Relaxed structures from a DFT study of interstitial F in amorphous In-Ga-Zn oxide (In:Ga:Zn = 1:3:2)

They can include metastable forms and reference structures, such as a clean host or a free molecule. Learned potentials proposed many of the starting structures, and made any amorphous part.

A periodic cell (FGa36In12O96Zn24, charge -1), relaxed in r2SCAN:
169
Lattice="12.808 0 0 0 12.808 0 0 0 12.808" pbc="T T T"
O 0.516 2.914 0.246
Ga 1.824 7.846 0.227
O 1.556 9.674 0.227
Ga 4.776 4.807 0.308
O 10.45 1.654 0.509
O 7.9 12.723 0.521
In 1.562 1.008 0.827
O 10.346 7.765 0.755
O 4.775 9.562 0.771
Ga 8.133 10.946 0.82
O 9.904 4.471 0.876
O 5.172 0.345 1.155
O 7.734 2.515 1.2
O 5.111 6.455 1.169
O 12.083 10.642 1.406
O 2.657 12.01 1.394
In 10.949 12.469 1.444
O 5.312 3.559 1.522
Ga 6.869 0.92 1.647
O 7.958 7.06 1.653
Ga 9.907 2.836 1.881
Zn 9.642 6.119 1.86
Ga 0.463 3.584 2.037
O 2.375 7.639 1.986
O 9.51 10.915 2.077
O 0.1 0.269 2.225
O 2.061 2.594 2.209
O 7.064 10.442 2.25
Zn 0.976 11.214 2.161
In 10.86 9.187 2.264
Ga 6.419 6.711 2.503
Ga 4.08 12.438 2.481
Ga 5.405 9.661 2.569
O 11.653 3.038 2.808
O 0.703 5.198 2.799
Zn 6.998 3.492 2.924
O 12.343 7.917 2.911
In 3.902 3.048 2.953
O 10.155 0.762 3.094
Zn 2.449 5.999 3.11
Ga 1.272 8.418 3.247
O 6.996 0.816 3.472
O 8.9 3.037 3.489
O 5.771 8.109 3.46
O 4.494 10.969 3.468
O 3.809 0.989 3.713
O 3.9 5 3.721
O 10.041 5.854 3.735
O 1.33 10.157 3.729
Ga 8.334 10.517 3.696
O 6.891 5.435 3.813
O 9.58 9.143 3.923
In 12.119 1.112 3.993
Ga 8.697 1.12 4.208
In 12.246 6.238 4.22
O 5.581 3.061 4.359
Zn 10.531 3.804 4.552
O 1.611 7.18 4.601
Ga 8.493 5.745 4.841
O 1.057 1.893 4.919
O 8.769 12.002 4.935
O 12.081 11.962 4.922
Zn 5.519 1.211 4.995
Ga 5.2 4.841 5.073
O 7.132 10.036 5.108
Ga 2.575 1.002 5.203
Ga 0.782 11.015 5.292
O 11.152 2.169 5.541
Zn 6.167 8.396 5.525
O 4.24 8.895 5.536
O 2.335 12.002 5.468
O 11.432 7.687 5.644
Ga 9.756 8.433 5.592
O 12.03 4.754 5.67
In 4.132 10.891 5.677
O 8.255 7.334 5.819
Zn 10.525 11.618 5.949
O 8.416 1.596 6.045
O 9.192 4.488 5.979
O 5.676 12.351 5.989
Ga 7.32 11.557 6.137
Zn 0.268 3.156 6.176
In 2.951 7.421 6.238
O 3.871 1.455 6.413
O 6.496 4.682 6.405
O 4.231 5.785 6.43
Zn 7.726 3.294 6.638
O 0.562 9.936 6.736
O 9.903 9.916 6.712
Ga 10.109 1.683 6.943
Ga 12.549 8.289 6.923
Zn 10.674 5 7.24
O 1.779 3.768 7.274
O 1.095 7.124 7.329
O 6.385 7.98 7.512
O 10.478 0.002 7.558
Ga 4.003 0.289 7.842
F 12.412 2.054 7.913
O 9.844 6.638 7.891
Ga 8.032 7.165 7.913
O 3.747 11.277 7.858
O 7.641 11.304 7.936
Zn 0.97 5.326 7.998
In 5.412 5.063 8.132
O 3.386 8.236 8.137
O 9.886 2.965 8.285
Ga 9.106 10.271 8.335
O 11.903 8.695 8.613
Ga 2.379 2.833 8.692
O 6.944 3.095 8.663
O 12.031 4.764 8.655
Zn 0.274 10.328 8.743
O 2.575 1.002 8.825
Ga 5.054 8.021 8.781
O 5.37 0.63 9.013
O 7.306 5.866 9.032
O 4.146 3.509 9.064
Ga 10.505 7.677 9.241
Zn 1.781 7.854 9.204
O 8.826 8.63 9.161
Ga 11.148 12.742 9.288
Ga 11.941 3.086 9.45
O 0.039 12.083 9.379
Zn 6.974 12.383 9.447
Ga 8.53 2.613 9.474
Ga 3.466 10.37 9.47
Ga 5.507 2.366 9.597
O 4.899 6.391 9.741
O 10.057 11.165 9.655
O 1.564 6.033 9.844
O 1.778 9.683 9.778
O 8.437 0.814 9.915
O 5.032 9.471 9.899
O 1.071 2.916 10.095
O 11.223 1.503 10.327
In 1.609 0.217 10.499
Zn 12.655 5.625 10.681
O 11.057 6.83 10.745
Zn 3.267 5.961 10.77
Ga 6.852 6.158 10.807
O 3.343 11.597 11.017
O 11.398 4.102 11.167
Zn 6.454 9.824 11.17
O 6.377 11.71 11.19
O 8.711 3.17 11.253
O 5.85 1.984 11.354
Ga 10.026 10.485 11.367
O 8.587 6.115 11.591
O 11.565 9.525 11.55
O 6.459 7.862 11.733
In 4.806 0.235 11.784
Zn 2.082 3.241 11.775
Ga 9.729 4.686 11.829
O 6.071 4.803 11.788
In 9.074 0.927 11.872
O 2.873 1.38 11.938
O 3.312 7.595 11.946
Zn 11.798 2.336 12.085
Ga 11.604 7.801 12.214
O 8.452 9.784 12.184
O 0.481 12.631 12.203
O 3.174 4.705 12.263
Zn 0.088 10.74 12.321
O 10.27 12.035 12.266
Zn 6.977 3.209 12.376
O 0.374 6.931 12.414
Zn 8.385 7.745 12.71
Ga 4.896 7.88 12.791
Zn 3.188 10.599 12.767

A periodic cell (FGa36In12O96Zn24, charge -1), relaxed in HSE06:
169
Lattice="12.808 0 0 0 12.808 0 0 0 12.808" pbc="T T T"
Ga 1.818 7.842 0.237
O 1.556 9.666 0.229
O 0.509 2.899 0.251
Ga 4.774 4.819 0.307
O 10.441 1.652 0.519
O 7.873 12.695 0.528
In 1.544 0.997 0.822
O 10.344 7.775 0.765
O 4.779 9.556 0.774
Ga 8.145 10.93 0.835
O 9.903 4.469 0.879
O 5.16 0.337 1.15
O 7.699 2.492 1.177
O 5.119 6.457 1.175
O 12.076 10.638 1.422
O 2.645 12.012 1.397
O 5.293 3.57 1.515
In 10.946 12.46 1.462
Ga 6.853 0.907 1.646
O 7.952 7.049 1.656
Ga 9.936 2.846 1.884
Zn 9.642 6.12 1.861
Ga 0.468 3.573 2.041
O 2.349 7.625 1.994
O 9.515 10.904 2.085
O 0.09 0.269 2.222
O 2.064 2.584 2.192
Zn 0.97 11.216 2.172
In 10.865 9.182 2.271
O 7.077 10.42 2.259
Ga 6.418 6.713 2.514
Ga 4.068 12.436 2.475
Ga 5.41 9.664 2.569
O 11.661 3.025 2.805
O 0.686 5.183 2.814
In 3.897 3.043 2.937
Zn 6.996 3.475 2.915
O 12.329 7.91 2.936
O 10.167 0.743 3.107
Zn 2.429 5.988 3.131
Ga 1.259 8.406 3.256
O 7.002 0.811 3.463
O 8.904 3.025 3.461
O 5.765 8.112 3.458
O 4.498 10.973 3.456
O 3.798 0.988 3.701
O 3.873 4.968 3.736
O 10.04 5.846 3.734
O 1.311 10.144 3.728
Ga 8.34 10.504 3.705
O 6.886 5.44 3.83
O 9.595 9.142 3.928
In 12.121 1.109 3.996
Ga 8.699 1.114 4.197
In 12.233 6.228 4.227
O 5.571 3.05 4.324
Zn 10.516 3.791 4.567
O 1.612 7.181 4.609
Ga 8.498 5.753 4.837
O 1.057 1.887 4.912
O 8.767 11.991 4.931
O 12.092 11.969 4.925
Zn 5.515 1.206 4.981
Ga 5.193 4.82 5.066
O 7.149 10.025 5.119
Ga 2.57 0.993 5.189
Ga 0.783 11.012 5.286
O 11.152 2.159 5.533
Zn 6.146 8.411 5.53
O 4.226 8.923 5.531
O 2.335 11.994 5.451
Ga 9.764 8.435 5.597
O 12.019 4.748 5.667
O 11.431 7.675 5.657
In 4.131 10.909 5.672
O 8.276 7.33 5.828
Zn 10.528 11.623 5.942
O 8.423 1.592 6.023
O 9.171 4.491 5.972
O 5.683 12.336 5.965
Ga 7.324 11.553 6.134
Zn 0.288 3.166 6.169
In 2.958 7.438 6.229
O 3.858 1.435 6.402
O 6.431 4.589 6.426
O 4.259 5.834 6.402
Zn 7.752 3.289 6.703
O 0.551 9.938 6.725
O 9.919 9.919 6.711
Ga 10.103 1.672 6.926
Ga 12.557 8.287 6.918
O 1.79 3.786 7.282
Zn 10.657 4.985 7.253
O 1.108 7.131 7.317
O 6.386 7.985 7.508
O 10.494 0.007 7.559
Ga 3.997 0.3 7.846
F 12.439 2.073 7.906
O 9.833 6.624 7.914
Ga 8.033 7.181 7.919
O 3.745 11.294 7.854
O 7.667 11.32 7.93
Zn 0.967 5.339 8.015
In 5.385 5.086 8.118
O 3.393 8.261 8.117
O 9.85 2.954 8.247
Ga 9.13 10.292 8.33
O 11.912 8.692 8.604
Ga 2.398 2.846 8.69
O 6.991 3.087 8.699
O 12.029 4.759 8.659
Zn 0.283 10.34 8.723
Ga 5.051 8.021 8.769
O 2.593 1.018 8.857
O 5.401 0.65 8.956
O 4.169 3.51 9.036
O 7.274 5.896 9.03
O 8.842 8.647 9.139
Ga 10.511 7.685 9.23
Zn 1.786 7.874 9.18
Ga 11.171 12.761 9.284
O 0.057 12.097 9.369
Zn 6.982 12.399 9.443
Ga 8.568 2.587 9.498
Ga 12.018 3.094 9.46
Ga 3.476 10.371 9.455
Ga 5.526 2.37 9.571
O 4.865 6.394 9.714
O 10.078 11.178 9.659
O 1.55 6.068 9.849
O 1.788 9.703 9.759
O 5.033 9.469 9.886
O 8.46 0.802 9.964
O 1.104 2.976 10.089
O 11.263 1.53 10.302
In 1.635 0.176 10.506
Zn 12.646 5.651 10.694
O 11.054 6.859 10.742
Zn 3.251 5.97 10.776
Ga 6.861 6.157 10.81
O 3.356 11.595 11.017
O 11.401 4.119 11.177
Zn 6.445 9.832 11.163
O 6.351 11.719 11.172
O 5.822 1.98 11.332
O 8.719 3.159 11.271
Ga 10.023 10.507 11.372
O 8.591 6.107 11.592
O 11.547 9.537 11.567
O 6.452 7.858 11.731
In 4.803 0.239 11.789
Zn 2.09 3.225 11.797
Ga 9.728 4.677 11.836
O 6.068 4.817 11.79
In 9.042 0.921 11.925
O 2.862 1.36 11.946
O 3.311 7.589 11.969
Zn 11.775 2.352 12.088
Ga 11.591 7.814 12.216
O 8.45 9.792 12.184
O 0.497 12.613 12.194
O 3.181 4.702 12.258
Zn 0.084 10.728 12.339
O 10.254 12.042 12.294
Zn 6.953 3.202 12.355
O 0.358 6.948 12.428
Zn 8.378 7.739 12.715
Ga 4.898 7.876 12.798
Zn 3.183 10.595 12.774
